Relaxed structures: AlSnN2H

One point defect at a time was put into AlSnN2H: H vacancy; Sn-on-Al antisite; Al-on-Sn antisite. The perfect cell has 30 atoms. Its lattice was held, and the atoms relaxed.

AlSnN2H (P-6m2), relaxed in PBEsol (VASP):
{"group": "P-6m2", "cell": {"a": 3.214, "c": 6.156}, "sites": [["Al", "1c", "1/3", "2/3", 0], ["H", "1e", "2/3", "1/3", 0], ["N", "2h", "1/3", "2/3", 0.2968], ["Sn", "1f", "2/3", "1/3", 0.5]]}

A neutral H vacancy in AlSnN2H (P-6m2), 30-atom cell, spin-polarized, relaxed in PBEsol (VASP):
{"group": "P-62m", "cell": {"a": 5.566, "c": 12.312}, "sites": [["Al", "3f", 0, 0.6397, 0], ["Al", "3g", 0, 0.6651, 0.5], ["H", "1b", 0, 0, 0.5], ["H", "2c", "1/3", "2/3", 0], ["H", "2d", "1/3", "2/3", 0.5], ["N", "6i", 0, 0.666, 0.3508], ["N", "6i", 0, 0.6749, 0.1469], ["Sn", "2e", 0, 0, 0.2498], ["Sn", "4h", "1/3", "2/3", 0.2502]]}

A neutral Sn-on-Al antisite in AlSnN2H (P-6m2), 30-atom cell, spin-polarized, relaxed in PBEsol (VASP):
{"group": "P-62m", "cell": {"a": 5.566, "c": 12.312}, "sites": [["Al", "1b", 0, 0, 0.5], ["Al", "2c", "1/3", "2/3", 0], ["Al", "2d", "1/3", "2/3", 0.5], ["H", "3f", 0, 0.3606, 0], ["H", "3g", 0, 0.3346, 0.5], ["N", "2e", 0, 0, 0.16], ["N", "2e", 0, 0, 0.3525], ["N", "4h", "1/3", "2/3", 0.1497], ["N", "4h", "1/3", "2/3", 0.3526], ["Sn", "1a", 0, 0, 0], ["Sn", "6i", 0, 0.3392, 0.2538]]}

A neutral Al-on-Sn antisite in AlSnN2H (P-6m2), 30-atom cell, spin-polarized, relaxed in PBEsol (VASP):
{"group": "P-62m", "cell": {"a": 5.566, "c": 12.312}, "sites": [["Al", "1a", 0, 0, 0], ["Al", "6i", 0, 0.6693, 0.2483], ["H", "2e", 0, 0, 0.2534], ["H", "4h", "1/3", "2/3", 0.2477], ["N", "6i", 0, 0.6659, 0.3978], ["N", "6i", 0, 0.6849, 0.0992], ["Sn", "1b", 0, 0, 0.5], ["Sn", "2c", "1/3", "2/3", 0], ["Sn", "2d", "1/3", "2/3", 0.5]]}
